Relaxed crystal structures

CsMo4N5 (P4/mmm), relaxed in r2SCAN:
{"group": "P4/mmm", "cell": {"a": 4.053, "c": 9.134}, "sites": [["Cs", "1a", 0, 0, 0], ["Mo", "2e", 0, 0.5, 0.5], ["Mo", "2h", 0.5, 0.5, 0.2898], ["N", "1b", 0, 0, 0.5], ["N", "4i", 0, 0.5, 0.2738]]}

NaMo3N4 (P-3m1), relaxed in r2SCAN:
{"group": "P-3m1", "cell": {"a": 2.874, "c": 11.656}, "sites": [["Na", "1a", 0, 0, 0], ["Mo", "1b", 0, 0, 0.5], ["Mo", "2c", 0, 0, 0.2578], ["N", "2d", "1/3", "2/3", 0.1524], ["N", "2d", "1/3", "2/3", 0.3759]]}

KMo3N4 (P-3m1), relaxed in r2SCAN:
{"group": "P-3m1", "cell": {"a": 2.893, "c": 12.303}, "sites": [["K", "1a", 0, 0, 0], ["Mo", "1b", 0, 0, 0.5], ["Mo", "2c", 0, 0, 0.2711], ["N", "2d", "1/3", "2/3", 0.172], ["N", "2d", "1/3", "2/3", 0.3828]]}

K2Mo9N12 (P-31m), relaxed in r2SCAN:
{"group": "P-31m", "cell": {"a": 4.98, "c": 12.426}, "sites": [["K", "2c", "1/3", "2/3", 0], ["Mo", "1b", 0, 0, 0.5], ["Mo", "2d", "1/3", "2/3", 0.5], ["Mo", "2e", 0, 0, 0.2706], ["Mo", "4h", "1/3", "2/3", 0.2723], ["N", "6k", 0.3341, 0, 0.1762], ["N", "6k", 0.3328, 0, 0.3842]]}

K2Mo6N9 (P-62m), relaxed in r2SCAN:
{"group": "P-62m", "cell": {"a": 5.004, "c": 9.483}, "sites": [["K", "2c", "1/3", "2/3", 0], ["Mo", "6i", 0.3331, 0, 0.3504], ["N", "6i", 0.6672, 0, 0.2257], ["N", "3g", 0.6665, 0, 0.5]]}

Rb4Mo14N21 (P-6), relaxed in r2SCAN:
{"group": "P-6", "cell": {"a": 7.63, "c": 9.929}, "sites": [["Rb", "1c", "1/3", "2/3", 0], ["Rb", "3j", 0.8767, 0.6366, 0], ["Mo", "2h", "1/3", "2/3", 0.3574], ["Mo", "6l", 0.1907, 0.2379, 0.357], ["Mo", "6l", 0.4761, 0.095, 0.3561], ["N", "2i", "2/3", "1/3", 0.2356], ["N", "6l", 0.8083, 0.764, 0.2397], ["N", "6l", 0.5238, 0.9044, 0.2382], ["N", "1f", "2/3", "1/3", 0.5], ["N", "3k", 0.8087, 0.7617, 0.5], ["N", "3k", 0.524, 0.9056, 0.5]]}

Rb4Mo14N21 (P-6), relaxed in PBEsol:
{"group": "P-6", "cell": {"a": 7.591, "c": 9.824}, "sites": [["Rb", "1c", "1/3", "2/3", 0], ["Rb", "3j", 0.8765, 0.6347, 0], ["Mo", "2h", "1/3", "2/3", 0.3568], ["Mo", "6l", 0.1907, 0.2379, 0.3564], ["Mo", "6l", 0.4762, 0.0951, 0.3555], ["N", "2i", "2/3", "1/3", 0.234], ["N", "6l", 0.8084, 0.7638, 0.2382], ["N", "6l", 0.5237, 0.9043, 0.2366], ["N", "1f", "2/3", "1/3", 0.5], ["N", "3k", 0.8087, 0.7617, 0.5], ["N", "3k", 0.524, 0.9056, 0.5]]}

Rb3Mo10N15 (Amm2), relaxed in r2SCAN:
{"group": "Amm2", "cell": {"a": 9.913, "b": 14.403, "c": 5.006}, "sites": [["Rb", "2a", 0, 0, 0.97], ["Rb", "4d", 0, 0.1749, 0.4062], ["Mo", "4c", 0.3574, 0, 0.0285], ["Mo", "8f", 0.3563, 0.2, 0.0306], ["Mo", "8f", 0.3565, 0.4, 0.0295], ["N", "4c", 0.2386, 0, 0.6929], ["N", "8f", 0.2373, 0.2, 0.7001], ["N", "8f", 0.2381, 0.4011, 0.6954], ["N", "2b", 0.5, 0, 0.6941], ["N", "4e", 0.5, 0.2001, 0.6976], ["N", "4e", 0.5, 0.3997, 0.6962]]}

K4Mo14N21 (P-6), relaxed in r2SCAN:
{"group": "P-6", "cell": {"a": 7.623, "c": 9.622}, "sites": [["K", "1c", "1/3", "2/3", 0], ["K", "3j", 0.8799, 0.6299, 0], ["Mo", "2h", "1/3", "2/3", 0.3531], ["Mo", "6l", 0.1905, 0.2379, 0.3524], ["Mo", "6l", 0.4761, 0.095, 0.3516], ["N", "2i", "2/3", "1/3", 0.2269], ["N", "6l", 0.8083, 0.7636, 0.2313], ["N", "6l", 0.5237, 0.9043, 0.2297], ["N", "1f", "2/3", "1/3", 0.5], ["N", "3k", 0.8088, 0.7617, 0.5], ["N", "3k", 0.5241, 0.9056, 0.5]]}

Ba4Mo14N21 (P-6), relaxed in r2SCAN:
{"group": "P-6", "cell": {"a": 7.659, "c": 9.476}, "sites": [["Ba", "1c", "1/3", "2/3", 0], ["Ba", "3j", 0.8718, 0.636, 0], ["Mo", "2h", "1/3", "2/3", 0.3522], ["Mo", "6l", 0.191, 0.2375, 0.352], ["Mo", "6l", 0.4761, 0.0948, 0.3497], ["N", "2i", "2/3", "1/3", 0.2162], ["N", "6l", 0.8074, 0.767, 0.2256], ["N", "6l", 0.5239, 0.9042, 0.2224], ["N", "1f", "2/3", "1/3", 0.5], ["N", "3k", 0.8082, 0.7617, 0.5], ["N", "3k", 0.524, 0.9066, 0.5]]}

K4Mo14N21 (R3), relaxed in r2SCAN:
{"group": "R3", "cell": {"a": 7.761, "c": 28.623}, "sites": [["K", "3a", 0, 0, 0.6667], ["K", "9b", 0.1235, 0.3702, 0.0005], ["Mo", "3a", 0, 0, 0.7862], ["Mo", "9b", 0.8078, 0.76, 0.1163], ["Mo", "9b", 0.5254, 0.9073, 0.1152], ["Mo", "3a", 0, 0, 0.8906], ["Mo", "9b", 0.8327, 0.7913, 0.2154], ["Mo", "9b", 0.4983, 0.8749, 0.2137], ["N", "3a", 0, 0, 0.4064], ["N", "9b", 0.1905, 0.2343, 0.0761], ["N", "9b", 0.477, 0.0974, 0.0759], ["N", "3a", 0, 0, 0.4945], ["N", "9b", 0.1899, 0.238, 0.1645], ["N", "9b", 0.4752, 0.0907, 0.1642], ["N", "3a", 0, 0, 0.2637], ["N", "9b", 0.1342, 0.4178, 0.253], ["N", "9b", 0.8593, 0.5701, 0.2485]]}
